Relaxed structures: P63/mmc Ta4AlC3(0001) on P42/mnm SnO2(100)

11 cells of Ta4AlC3(0001) on 6 of SnO2(100), with [5-4-10] along [01-2]; the film is strained by +2.0% and −3.3% in the plane and +0.9% along its normal. The learned potential PET-MAD placed the film on the substrate, for up to three pairs of terminations. DFT then relaxed up to 6 Å on each side of the interface, with the rest of the substrate held and the rest of the film rigid, and the same atoms of each slab alone.

The interface (11 Al, 33 C, 96 O, 48 Sn and 44 Ta atoms), relaxed in r2SCAN+rVV10:
232
Lattice="6.4097 4.7519 0 -6.4097 9.5039 0 0 0 44.8" pbc="T T F"
O -0.001 1.725 7.257
O -3.206 6.477 7.257
O -0.001 6.477 7.257
O 3.204 6.477 7.257
O -3.206 11.229 7.257
O -0.001 11.229 7.257
Sn 1.601 2.321 8.291
Sn -1.603 7.073 8.291
Sn 1.601 7.073 8.291
Sn 4.806 7.073 8.291
Sn -1.603 11.825 8.291
Sn 1.601 11.825 8.291
O 0 3.425 9.15
O 3.205 3.425 9.15
O -3.205 8.177 9.15
O 0 8.177 9.15
O 3.205 8.177 9.15
O 0 12.929 9.15
O -1.604 5.725 9.808
O 1.601 5.725 9.808
O 4.806 5.725 9.808
O -4.809 10.477 9.808
O -1.604 10.477 9.808
O 1.601 10.477 9.808
Sn -0.001 0.005 10.693
Sn -3.206 4.757 10.693
Sn -0.001 4.757 10.693
Sn 3.203 4.757 10.693
Sn -3.206 9.509 10.693
Sn -0.001 9.509 10.693
O -1.604 3.822 11.601
O 1.601 3.822 11.601
O 4.806 3.822 11.601
O -4.809 8.574 11.601
O -1.604 8.574 11.601
O 1.601 8.574 11.601
O 0 1.451 12.152
O -3.205 6.203 12.152
O 0 6.203 12.152
O 3.205 6.203 12.152
O -3.205 10.955 12.152
O 0 10.955 12.152
Sn -1.602 2.376 13.065
Sn 1.602 2.376 13.065
Sn -4.807 7.128 13.065
Sn -1.602 7.128 13.065
Sn 1.602 7.128 13.065
Sn -1.602 11.88 13.065
O 0 3.3 13.989
O 3.205 3.3 13.989
O -3.205 8.052 13.989
O 0 8.052 13.989
O 3.205 8.052 13.989
O 0 12.803 13.989
O -1.602 5.676 14.517
O 1.602 5.676 14.517
O 4.807 5.676 14.517
O -4.807 10.427 14.517
O -1.602 10.427 14.517
O 1.602 10.427 14.517
Sn 0 0 15.441
Sn -3.205 4.752 15.441
Sn 0 4.752 15.441
Sn 3.205 4.752 15.441
Sn -3.205 9.504 15.441
Sn 0 9.504 15.441
O -1.602 3.828 16.365
O 1.602 3.828 16.365
O 4.807 3.828 16.365
O -4.807 8.58 16.365
O -1.602 8.58 16.365
O 1.602 8.58 16.365
O 0 1.452 16.893
O -3.205 6.204 16.893
O 0 6.204 16.893
O 3.205 6.204 16.893
O -3.205 10.956 16.893
O 0 10.956 16.893
Sn -1.602 2.376 17.817
Sn 1.602 2.376 17.817
Sn -4.807 7.128 17.817
Sn -1.602 7.128 17.817
Sn 1.602 7.128 17.817
Sn -1.602 11.88 17.817
O 0 3.3 18.741
O 3.205 3.3 18.741
O -3.205 8.052 18.741
O 0 8.052 18.741
O 3.205 8.052 18.741
O 0 12.803 18.741
O -1.602 5.676 19.269
O 1.602 5.676 19.269
O 4.807 5.676 19.269
O -4.807 10.427 19.269
O -1.602 10.427 19.269
O 1.602 10.427 19.269
Sn 0 0 20.193
Sn -3.205 4.752 20.193
Sn 0 4.752 20.193
Sn 3.205 4.752 20.193
Sn -3.205 9.504 20.193
Sn 0 9.504 20.193
O -1.605 3.854 21.144
O 1.6 3.852 21.147
O 4.814 3.845 21.151
O -4.809 8.604 21.161
O -1.597 8.613 21.155
O 1.601 8.605 21.152
O -0.001 1.477 21.605
O -3.19 6.238 21.624
O 3.192 6.225 21.616
O -3.204 10.981 21.602
O -0.008 6.222 21.659
O 0.023 10.956 21.661
Sn 1.597 2.351 22.536
Sn 4.8 7.113 22.533
Sn -1.595 11.854 22.548
Sn -4.782 7.117 22.579
Sn 1.599 7.128 22.571
Sn -1.599 7.154 22.582
O -0.014 3.218 23.55
O 3.201 3.193 23.539
O -3.203 7.999 23.583
O 0.024 8.011 23.616
O 3.211 7.956 23.575
O 0.01 12.696 23.619
O 1.619 5.562 23.936
O 4.834 5.568 23.875
O -1.644 10.317 23.92
O -1.647 5.654 23.991
O -4.796 10.363 23.961
O 1.69 10.357 24.013
Sn 3.258 4.733 24.871
Sn -0.04 4.782 24.885
Sn 0.016 0.027 24.958
Sn 3.223 9.446 25.034
Sn -3.202 9.516 24.999
Sn 0.006 9.62 24.973
O -0.616 7.814 26.494
O -1.871 11.541 26.476
O 1.068 12.283 26.466
O 1.222 2.833 26.598
O 1.749 6.044 26.641
O 4.65 6.822 26.619
Ta -0.049 1.486 27.641
Ta 2.902 2.368 27.692
Ta -2.418 3.784 27.679
Ta 0.546 4.559 27.709
Ta 3.457 5.454 27.715
Ta -4.152 8.85 27.684
Ta -1.243 9.816 27.689
Ta 1.673 10.696 27.684
Ta -0.617 12.714 27.699
Ta -1.774 6.744 27.765
Ta 1.066 7.601 27.754
C -0.65 3.247 28.874
C 2.273 4.101 28.909
C 5.205 4.952 28.905
C -0.067 6.286 28.933
C 2.893 7.173 28.909
C -2.386 8.461 28.887
C 0.507 9.359 28.906
C -4.691 10.612 28.909
C -3.012 5.435 28.956
C -1.781 11.483 29.029
C 1.095 12.334 29.012
Ta 1.106 2.829 30.202
Ta 4.026 3.714 30.22
Ta -1.229 4.997 30.212
Ta 1.684 5.86 30.19
Ta 4.632 6.696 30.164
Ta -3.533 7.117 30.21
Ta -0.652 8.008 30.202
Ta 2.259 8.886 30.219
Ta -5.903 9.319 30.198
Ta -3 10.141 30.224
Ta -0.056 10.996 30.235
C 2.844 2.365 31.544
C -2.404 3.667 31.544
C 0.513 4.529 31.544
C -0.059 1.503 31.559
C 3.427 5.4 31.556
C -1.818 6.695 31.563
C 1.089 7.561 31.556
C -4.152 8.847 31.563
C -1.241 9.714 31.561
C 1.681 10.576 31.565
C -0.653 12.746 31.557
Ta -0.661 3.214 32.88
Ta 2.252 4.078 32.88
Ta 5.166 4.942 32.88
Ta -2.992 5.374 32.88
Ta -0.079 6.238 32.88
Ta 2.835 7.102 32.88
Ta -2.409 8.398 32.88
Ta 0.504 9.262 32.88
Ta -4.74 10.558 32.88
Ta -1.827 11.422 32.88
Ta 1.087 12.286 32.88
C 1.08 2.77 34.174
C 3.993 3.634 34.174
C -1.251 4.93 34.174
C 1.662 5.794 34.174
C 4.576 6.658 34.174
C -3.582 7.09 34.174
C -0.668 7.954 34.174
C 2.245 8.818 34.174
C -5.913 9.25 34.174
C -2.999 10.114 34.174
C -0.086 10.978 34.174
Ta -0.094 1.456 35.383
Ta 2.819 2.32 35.383
Ta -2.425 3.616 35.383
Ta 0.488 4.48 35.383
Ta 3.402 5.344 35.383
Ta -1.842 6.64 35.383
Ta 1.071 7.504 35.383
Ta -4.173 8.8 35.383
Ta -1.26 9.664 35.383
Ta 1.654 10.528 35.383
Ta -0.677 12.688 35.383
Al -0.682 3.164 37.585
Al 2.231 4.028 37.585
Al 5.145 4.892 37.585
Al -3.013 5.324 37.585
Al -0.099 6.188 37.585
Al 2.814 7.052 37.585
Al -2.43 8.348 37.585
Al 0.483 9.212 37.585
Al -4.761 10.508 37.585
Al -1.848 11.372 37.585
Al 1.066 12.236 37.585

The strained slab of P63/mmc Ta4AlC3(0001) alone (11 Al, 33 C and 44 Ta atoms), relaxed in r2SCAN+rVV10:
88
Lattice="6.4097 4.7519 0 -6.4097 9.5039 0 0 0 23.04" pbc="T T F"
Ta 0.01 1.489 6.615
Ta 2.923 2.353 6.615
Ta -2.321 3.649 6.615
Ta 0.592 4.513 6.615
Ta 3.506 5.377 6.615
Ta -1.738 6.673 6.615
Ta 1.175 7.537 6.615
Ta -4.069 8.833 6.615
Ta -1.156 9.697 6.615
Ta 1.758 10.561 6.615
Ta -0.573 12.721 6.615
C -0.583 3.204 7.774
C 2.33 4.068 7.775
C 5.244 4.932 7.774
C -2.914 5.364 7.774
C -0.001 6.228 7.775
C 2.913 7.092 7.775
C -2.331 8.388 7.774
C 0.582 9.252 7.774
C -4.662 10.548 7.774
C -1.749 11.412 7.775
C 1.165 12.276 7.775
Ta 1.154 2.76 9.075
Ta 4.068 3.624 9.075
Ta -1.177 4.92 9.075
Ta 1.737 5.784 9.075
Ta 4.65 6.648 9.075
Ta -3.507 7.08 9.075
Ta -0.594 7.944 9.075
Ta 2.32 8.808 9.075
Ta -5.838 9.24 9.075
Ta -2.925 10.104 9.075
Ta -0.011 10.968 9.075
C -0.019 1.445 10.425
C 2.894 2.309 10.425
C -2.35 3.605 10.425
C 0.563 4.469 10.425
C 3.477 5.333 10.425
C -1.768 6.629 10.425
C 1.146 7.493 10.425
C -4.098 8.789 10.425
C -1.185 9.653 10.425
C 1.729 10.517 10.425
C -0.602 12.677 10.425
Ta -0.609 3.156 11.748
Ta 2.305 4.021 11.748
Ta 5.218 4.885 11.748
Ta -2.939 5.316 11.748
Ta -0.026 6.181 11.748
Ta 2.888 7.045 11.748
Ta -2.357 8.341 11.748
Ta 0.557 9.205 11.748
Ta -4.688 10.501 11.748
Ta -1.774 11.364 11.748
Ta 1.139 12.228 11.748
C 1.132 2.712 13.042
C 4.046 3.576 13.042
C -1.199 4.872 13.042
C 1.715 5.736 13.042
C 4.628 6.6 13.042
C -3.529 7.032 13.042
C -0.616 7.896 13.042
C 2.298 8.76 13.042
C -5.86 9.192 13.042
C -2.947 10.056 13.042
C -0.033 10.92 13.042
Ta -0.042 1.399 14.252
Ta 2.872 2.263 14.252
Ta -2.372 3.559 14.252
Ta 0.541 4.423 14.252
Ta 3.454 5.287 14.252
Ta -1.79 6.583 14.252
Ta 1.124 7.447 14.252
Ta -4.121 8.743 14.252
Ta -1.207 9.607 14.252
Ta 1.706 10.471 14.252
Ta -0.624 12.631 14.252
Al -0.63 3.107 16.454
Al 2.284 3.971 16.454
Al 5.197 4.835 16.454
Al -2.96 5.267 16.454
Al -0.047 6.131 16.454
Al 2.867 6.995 16.454
Al -2.378 8.291 16.454
Al 0.536 9.155 16.454
Al -4.708 10.451 16.454
Al -1.795 11.315 16.454
Al 1.118 12.179 16.454

The interface (11 Al, 33 C, 96 O, 48 Sn and 44 Ta atoms), relaxed in r2SCAN+rVV10:
232
Lattice="6.4097 4.7519 0 -6.4097 9.5039 0 0 0 43.2" pbc="T T F"
O -0.001 1.725 6.559
O -3.206 6.477 6.559
O -0.001 6.477 6.559
O 3.204 6.477 6.559
O -3.206 11.229 6.559
O -0.001 11.229 6.559
Sn 1.601 2.321 7.593
Sn -1.603 7.073 7.593
Sn 1.601 7.073 7.593
Sn 4.806 7.073 7.593
Sn -1.603 11.825 7.593
Sn 1.601 11.825 7.593
O 0 3.425 8.453
O 3.205 3.425 8.453
O -3.205 8.177 8.453
O 0 8.177 8.453
O 3.205 8.177 8.453
O 0 12.929 8.453
O -1.604 5.725 9.111
O 1.601 5.725 9.111
O 4.806 5.725 9.111
O -4.809 10.477 9.111
O -1.604 10.477 9.111
O 1.601 10.477 9.111
Sn -0.001 0.005 9.995
Sn -3.206 4.757 9.995
Sn -0.001 4.757 9.995
Sn 3.203 4.757 9.995
Sn -3.206 9.509 9.995
Sn -0.001 9.509 9.995
O -1.604 3.822 10.903
O 1.601 3.822 10.903
O 4.806 3.822 10.903
O -4.809 8.574 10.903
O -1.604 8.574 10.903
O 1.601 8.574 10.903
O 0 1.451 11.454
O -3.205 6.203 11.454
O 0 6.203 11.454
O 3.205 6.203 11.454
O -3.205 10.955 11.454
O 0 10.955 11.454
Sn -1.602 2.376 12.367
Sn 1.602 2.376 12.367
Sn -4.807 7.128 12.367
Sn -1.602 7.128 12.367
Sn 1.602 7.128 12.367
Sn -1.602 11.88 12.367
O 0 3.3 13.291
O 3.205 3.3 13.291
O -3.205 8.052 13.291
O 0 8.052 13.291
O 3.205 8.052 13.291
O 0 12.803 13.291
O -1.602 5.676 13.82
O 1.602 5.676 13.82
O 4.807 5.676 13.82
O -4.807 10.427 13.82
O -1.602 10.427 13.82
O 1.602 10.427 13.82
Sn 0 0 14.743
Sn -3.205 4.752 14.743
Sn 0 4.752 14.743
Sn 3.205 4.752 14.743
Sn -3.205 9.504 14.743
Sn 0 9.504 14.743
O -1.602 3.828 15.667
O 1.602 3.828 15.667
O 4.807 3.828 15.667
O -4.807 8.58 15.667
O -1.602 8.58 15.667
O 1.602 8.58 15.667
O 0 1.452 16.196
O -3.205 6.204 16.196
O 0 6.204 16.196
O 3.205 6.204 16.196
O -3.205 10.956 16.196
O 0 10.956 16.196
Sn -1.602 2.376 17.119
Sn 1.602 2.376 17.119
Sn -4.807 7.128 17.119
Sn -1.602 7.128 17.119
Sn 1.602 7.128 17.119
Sn -1.602 11.88 17.119
O 0 3.3 18.043
O 3.205 3.3 18.043
O -3.205 8.052 18.043
O 0 8.052 18.043
O 3.205 8.052 18.043
O 0 12.803 18.043
O -1.602 5.676 18.572
O 1.602 5.676 18.572
O 4.807 5.676 18.572
O -4.807 10.427 18.572
O -1.602 10.427 18.572
O 1.602 10.427 18.572
Sn 0 0 19.495
Sn -3.205 4.752 19.495
Sn 0 4.752 19.495
Sn 3.205 4.752 19.495
Sn -3.205 9.504 19.495
Sn 0 9.504 19.495
O -1.61 3.848 20.435
O 1.609 3.864 20.435
O 4.811 3.863 20.434
O -4.807 8.613 20.461
O -1.604 8.589 20.457
O 1.593 8.581 20.454
O 0.012 1.481 20.915
O -3.224 6.229 20.928
O 3.198 6.213 20.928
O -3.2 10.995 20.92
O 0.007 11.005 20.922
O -0.012 6.181 20.957
Sn 1.605 2.404 21.845
Sn -1.595 11.919 21.84
Sn -1.599 2.376 21.853
Sn -4.812 7.139 21.879
Sn -1.619 7.075 21.871
Sn 1.593 7.056 21.876
O 0.003 3.289 22.787
O 3.169 7.97 22.829
O 3.22 3.226 22.866
O -0.013 7.944 22.857
O -3.197 7.992 22.881
O -0.001 12.764 22.913
O 4.781 5.57 23.162
O -4.8 10.369 23.222
O -1.567 10.367 23.169
O -1.655 5.57 23.297
O 1.613 10.365 23.257
O 1.591 5.621 23.401
Sn 0.007 9.54 24.133
Sn -0.04 0.145 24.204
Sn -3.181 9.59 24.175
Sn 3.173 4.709 24.318
Sn 3.245 9.399 24.264
Sn -0.058 4.618 24.392
O -1.496 3.085 25.123
O 1.527 3.452 25.164
O -4.827 7.791 25.749
O -1.354 11.917 25.881
O -1.541 7.391 26.686
Al -1.526 2.633 26.815
Al 4.491 3.994 26.791
Al -0.79 5.63 26.845
O 1.406 8.145 26.802
Al 0.27 11.8 26.79
Al 1.552 3.224 26.897
Al 2.068 6.38 26.945
Al -3.428 7.793 26.882
Al -0.34 8.802 26.875
Al -5.604 9.83 26.913
Al -2.475 10.812 26.887
Al 2.685 9.556 26.954
Ta 0.264 2.123 29.056
Ta 3.2 2.986 29.076
Ta -2.056 4.29 29.069
Ta 0.856 5.149 29.07
Ta 3.773 6.02 29.055
Ta -1.486 7.301 29.098
Ta 1.426 8.152 29.111
Ta -3.806 9.46 29.077
Ta -0.878 10.298 29.089
Ta 2.031 11.166 29.093
Ta -0.306 13.355 29.096
C 2.009 1.68 30.29
C -0.312 3.828 30.29
C 2.606 4.706 30.283
C 5.509 5.569 30.291
C -2.644 5.995 30.314
C 0.254 6.86 30.315
C 3.177 7.719 30.303
C -4.976 8.154 30.306
C -2.065 9.011 30.304
C 0.855 9.861 30.318
C -1.48 12.036 30.312
Ta -1.487 2.525 31.567
Ta 1.429 3.387 31.571
Ta 4.337 4.26 31.576
Ta -0.908 5.544 31.577
Ta 2.009 6.407 31.579
Ta -3.234 7.71 31.58
Ta -0.325 8.57 31.589
Ta 2.592 9.438 31.586
Ta -5.569 9.875 31.58
Ta -2.657 10.73 31.575
Ta 0.262 11.596 31.582
C 0.253 2.079 32.916
C 3.166 2.942 32.916
C -2.078 4.238 32.916
C 0.836 5.102 32.916
C 3.749 5.966 32.916
C -1.495 7.262 32.916
C 1.418 8.126 32.916
C -3.826 9.422 32.916
C -0.913 10.286 32.916
C 2.001 11.15 32.916
C -0.33 13.31 32.916
Ta 1.987 1.618 34.246
Ta -0.344 3.779 34.246
Ta 2.57 4.643 34.246
Ta 5.483 5.506 34.246
Ta -2.675 5.939 34.246
Ta 0.239 6.803 34.246
Ta 3.152 7.667 34.246
Ta -5.005 8.099 34.246
Ta -2.092 8.963 34.246
Ta 0.821 9.826 34.246
Ta -1.509 11.986 34.246
C -1.512 2.474 35.539
C 1.401 3.338 35.539
C 4.315 4.202 35.539
C -0.929 5.498 35.539
C 1.984 6.362 35.539
C -3.26 7.658 35.539
C -0.347 8.521 35.539
C 2.567 9.386 35.539
C -5.591 9.817 35.539
C -2.677 10.681 35.539
C 0.236 11.545 35.539
Ta 0.234 2.029 36.753
Ta 3.148 2.893 36.753
Ta -2.096 4.189 36.753
Ta 0.817 5.053 36.753
Ta 3.73 5.917 36.753
Ta -1.514 7.213 36.753
Ta 1.4 8.077 36.753
Ta -3.845 9.373 36.753
Ta -0.931 10.237 36.753
Ta 1.982 11.101 36.753
Ta -0.348 13.261 36.753

The strained slab of P63/mmc Ta4AlC3(0001) alone (11 Al, 33 C and 44 Ta atoms), relaxed in r2SCAN+rVV10:
88
Lattice="6.4097 4.7519 0 -6.4097 9.5039 0 0 0 23.04" pbc="T T F"
Al -1.533 2.508 6.53
Al 1.378 3.373 6.53
Al 4.292 4.236 6.53
Al -0.953 5.533 6.53
Al 1.961 6.397 6.53
Al -3.282 7.692 6.529
Al -0.37 8.556 6.53
Al 2.544 9.421 6.53
Al -5.614 9.853 6.53
Al -2.7 10.717 6.529
Al 0.212 11.582 6.53
Ta 0.208 2.055 8.785
Ta 3.122 2.919 8.785
Ta -2.123 4.215 8.785
Ta 0.79 5.079 8.785
Ta 3.704 5.943 8.784
Ta -1.54 7.239 8.785
Ta 1.373 8.103 8.785
Ta -3.871 9.399 8.784
Ta -0.957 10.263 8.785
Ta 1.956 11.127 8.785
Ta -0.375 13.287 8.785
C 1.946 1.608 9.996
C -0.385 3.768 9.996
C 2.529 4.632 9.996
C 5.442 5.496 9.996
C -2.715 5.928 9.996
C 0.198 6.792 9.996
C 3.111 7.656 9.996
C -5.046 8.088 9.996
C -2.133 8.952 9.996
C 0.781 9.816 9.996
C -1.55 11.976 9.996
Ta -1.56 2.459 11.282
Ta 1.354 3.323 11.282
Ta 4.267 4.187 11.282
Ta -0.977 5.483 11.282
Ta 1.937 6.347 11.282
Ta -3.308 7.643 11.282
Ta -0.394 8.507 11.282
Ta 2.519 9.371 11.282
Ta -5.638 9.803 11.282
Ta -2.725 10.667 11.282
Ta 0.188 11.531 11.282
C 0.183 2.012 12.616
C 3.097 2.876 12.616
C -2.147 4.172 12.616
C 0.766 5.036 12.616
C 3.679 5.9 12.616
C -1.565 7.196 12.616
C 1.349 8.06 12.616
C -3.896 9.356 12.616
C -0.982 10.22 12.616
C 1.931 11.084 12.616
C -0.399 13.244 12.616
Ta 1.917 1.552 13.946
Ta -0.413 3.712 13.946
Ta 2.5 4.576 13.946
Ta 5.414 5.44 13.946
Ta -2.744 5.872 13.946
Ta 0.169 6.736 13.946
Ta 3.083 7.6 13.946
Ta -5.075 8.032 13.946
Ta -2.161 8.896 13.946
Ta 0.752 9.76 13.946
Ta -1.579 11.92 13.946
C -1.582 2.407 15.238
C 1.332 3.271 15.238
C 4.245 4.135 15.238
C -0.999 5.431 15.238
C 1.915 6.295 15.238
C -3.33 7.591 15.238
C -0.416 8.455 15.238
C 2.497 9.319 15.238
C -5.66 9.751 15.238
C -2.747 10.615 15.238
C 0.167 11.479 15.238
Ta 0.165 1.962 16.452
Ta 3.078 2.826 16.452
Ta -2.166 4.122 16.452
Ta 0.748 4.986 16.452
Ta 3.661 5.85 16.452
Ta -1.583 7.146 16.452
Ta 1.33 8.01 16.452
Ta -3.914 9.306 16.452
Ta -1 10.17 16.452
Ta 1.913 11.034 16.452
Ta -0.418 13.194 16.452
